Relaxed structures from a DFT study of a neutral Sn atom on Si's site in clean Si(001)-2×1, strained by −1.5% in its plane

They can include metastable forms and reference structures, such as a clean host or a free molecule. Learned potentials proposed many of the starting structures, and made any amorphous part.

A slab (H32Si223Sn), relaxed in r2SCAN+rVV10 with the first 64 atoms held:
256
Lattice="15.1441 0 0 0 15.1441 0 0 0 32.5" pbc="T T F"
H 1.122 1.893 6
H 2.664 1.893 6
H 4.908 1.893 6
H 6.45 1.893 6
H 8.694 1.893 6
H 10.236 1.893 6
H 12.48 1.893 6
H 14.022 1.893 6
H 1.122 5.679 6
H 2.664 5.679 6
H 4.908 5.679 6
H 6.45 5.679 6
H 8.694 5.679 6
H 10.236 5.679 6
H 12.48 5.679 6
H 14.022 5.679 6
H 1.122 9.465 6
H 2.664 9.465 6
H 4.908 9.465 6
H 6.45 9.465 6
H 8.694 9.465 6
H 10.236 9.465 6
H 12.48 9.465 6
H 14.022 9.465 6
H 1.122 13.251 6
H 2.664 13.251 6
H 4.908 13.251 6
H 6.45 13.251 6
H 8.694 13.251 6
H 10.236 13.251 6
H 12.48 13.251 6
H 14.022 13.251 6
Si 0 1.893 6.98
Si 3.786 1.893 6.98
Si 7.572 1.893 6.98
Si 11.358 1.893 6.98
Si 0 5.679 6.98
Si 3.786 5.679 6.98
Si 7.572 5.679 6.98
Si 11.358 5.679 6.98
Si 0 9.465 6.98
Si 3.786 9.465 6.98
Si 7.572 9.465 6.98
Si 11.358 9.465 6.98
Si 0 13.251 6.98
Si 3.786 13.251 6.98
Si 7.572 13.251 6.98
Si 11.358 13.251 6.98
Si 0 0 8.354
Si 3.786 0 8.354
Si 7.572 0 8.354
Si 11.358 0 8.354
Si 0 3.786 8.354
Si 3.786 3.786 8.354
Si 7.572 3.786 8.354
Si 11.358 3.786 8.354
Si 0 7.572 8.354
Si 3.786 7.572 8.354
Si 7.572 7.572 8.354
Si 11.358 7.572 8.354
Si 0 11.358 8.354
Si 3.786 11.358 8.354
Si 7.572 11.358 8.354
Si 11.358 11.358 8.354
Si 1.893 0 9.725
Si 5.678 0 9.733
Si 9.466 0 9.725
Si 13.251 0 9.732
Si 1.894 3.787 9.726
Si 5.671 3.772 9.72
Si 9.474 3.772 9.713
Si 13.251 3.787 9.734
Si 1.893 7.572 9.727
Si 5.68 7.572 9.732
Si 9.464 7.572 9.724
Si 13.251 7.572 9.734
Si 1.893 11.358 9.726
Si 5.671 11.372 9.72
Si 9.474 11.372 9.712
Si 13.251 11.357 9.734
Si 1.892 1.893 11.098
Si 5.679 1.89 11.114
Si 9.465 1.89 11.101
Si 13.252 1.893 11.112
Si 1.893 5.679 11.1
Si 5.658 5.66 11.086
Si 9.486 5.659 11.072
Si 13.25 5.68 11.115
Si 1.893 9.465 11.1
Si 5.658 9.484 11.086
Si 9.486 9.485 11.072
Si 13.25 9.464 11.115
Si 1.892 13.251 11.098
Si 5.679 13.254 11.114
Si 9.465 13.254 11.101
Si 13.252 13.251 11.112
Si 7.58 5.546 12.386
Si 7.58 9.597 12.386
Si 0.008 1.893 12.482
Si 3.777 1.892 12.482
Si 7.58 1.873 12.486
Si 11.351 1.892 12.482
Si 0.008 5.679 12.484
Si 3.777 5.677 12.487
Si 11.35 5.678 12.488
Si 0.008 9.464 12.484
Si 3.777 9.467 12.486
Si 11.349 9.467 12.488
Si 0.008 13.251 12.482
Si 3.777 13.253 12.482
Si 7.58 13.271 12.486
Si 11.351 13.253 12.482
Si 0.017 0 13.859
Si 3.776 0 13.86
Si 7.59 0 13.866
Si 11.35 0 13.86
Si 0.009 3.785 13.86
Si 3.766 3.784 13.86
Si 7.581 3.751 13.86
Si 11.344 3.784 13.86
Si 0.018 7.572 13.861
Si 3.74 7.572 13.864
Sn 7.596 7.572 13.873
Si 11.384 7.573 13.867
Si 0.009 11.358 13.86
Si 3.765 11.361 13.86
Si 7.581 11.392 13.86
Si 11.344 11.361 13.86
Si 5.682 0 15.212
Si 13.257 0 15.21
Si 5.67 3.787 15.209
Si 13.248 3.785 15.212
Si 13.276 7.572 15.215
Si 5.67 11.357 15.209
Si 13.248 11.358 15.211
Si 1.897 0 15.263
Si 9.473 0 15.265
Si 1.887 3.785 15.264
Si 9.464 3.787 15.262
Si 1.879 7.572 15.268
Si 5.545 7.572 15.318
Si 1.886 11.359 15.264
Si 9.464 11.357 15.262
Si 9.614 7.572 15.379
Si 5.677 1.895 16.577
Si 13.252 1.892 16.577
Si 5.654 5.655 16.613
Si 13.253 5.676 16.58
Si 5.654 9.489 16.613
Si 13.253 9.468 16.58
Si 5.677 13.25 16.577
Si 13.252 13.252 16.577
Si 1.892 1.892 16.651
Si 9.468 1.894 16.651
Si 1.892 5.676 16.655
Si 9.492 5.653 16.69
Si 1.892 9.468 16.655
Si 9.492 9.491 16.691
Si 9.468 13.249 16.651
Si 1.892 13.252 16.651
Si 3.822 1.894 17.992
Si 7.534 1.894 17.988
Si 11.399 1.893 17.993
Si 15.106 1.892 17.991
Si 3.807 5.66 18.019
Si 7.535 5.681 17.994
Si 11.417 5.659 18.02
Si 15.106 5.677 17.994
Si 3.807 9.484 18.019
Si 7.535 9.464 17.994
Si 11.417 9.485 18.02
Si 15.106 9.468 17.994
Si 3.822 13.251 17.991
Si 7.534 13.251 17.987
Si 11.399 13.25 17.992
Si 15.106 13.253 17.991
Si 3.817 0 19.365
Si 7.489 0 19.363
Si 11.393 -0.001 19.366
Si 15.06 0 19.368
Si 3.858 3.772 19.388
Si 7.54 3.785 19.366
Si 11.456 3.771 19.389
Si 15.111 3.783 19.369
Si 3.816 7.572 19.371
Si 7.489 7.572 19.37
Si 11.397 7.571 19.371
Si 15.061 7.572 19.367
Si 3.858 11.373 19.387
Si 7.54 11.359 19.366
Si 11.456 11.373 19.389
Si 15.11 11.362 19.37
Si 1.863 0.001 20.627
Si 1.913 3.779 20.64
Si 9.495 3.783 20.626
Si 1.862 7.573 20.63
Si 9.439 7.571 20.625
Si 1.913 11.368 20.64
Si 9.495 11.36 20.626
Si 9.436 15.143 20.622
Si 5.647 0 20.85
Si 13.221 -0.001 20.856
Si 5.712 3.784 20.855
Si 13.293 3.778 20.87
Si 5.646 7.572 20.854
Si 13.223 7.572 20.858
Si 5.712 11.361 20.855
Si 13.293 11.367 20.87
Si 1.885 1.888 21.989
Si 9.464 1.89 21.976
Si 1.89 5.68 21.982
Si 9.466 5.677 21.977
Si 1.891 9.467 21.98
Si 9.466 9.464 21.976
Si 1.886 13.259 21.99
Si 9.464 13.252 21.978
Si 5.68 1.891 22.269
Si 13.258 1.886 22.281
Si 5.679 5.679 22.268
Si 13.255 5.679 22.274
Si 5.68 9.466 22.267
Si 13.255 9.465 22.274
Si 5.68 13.254 22.269
Si 13.258 13.258 22.282
Si 7.675 1.779 23.531
Si 3.685 2.003 23.532
Si 11.255 2.004 23.531
Si 3.685 5.565 23.532
Si 11.257 5.567 23.532
Si 0.103 5.791 23.54
Si 7.674 5.793 23.532
Si 0.104 9.352 23.539
Si 7.675 9.354 23.529
Si 3.685 9.577 23.53
Si 11.256 9.578 23.531
Si 3.686 13.14 23.535
Si 11.255 13.141 23.533
Si 7.674 13.367 23.534
Si 0.103 1.772 23.552
Si 0.104 13.371 23.552
Si 2.799 -0.001 24.283
Si 10.362 0 24.275
Si 0.991 3.783 24.281
Si 8.563 3.787 24.272
Si 2.799 7.571 24.275
Si 10.366 7.572 24.273
Si 0.992 11.359 24.28
Si 8.562 11.36 24.272
Si 8.151 0.002 25.034
Si 3.205 3.785 25.03
Si 10.774 3.785 25.028
Si 0.589 7.572 25.036
Si 8.153 7.574 25.029
Si 3.207 11.357 25.03
Si 10.774 11.358 25.028
Si 0.592 0 25.057
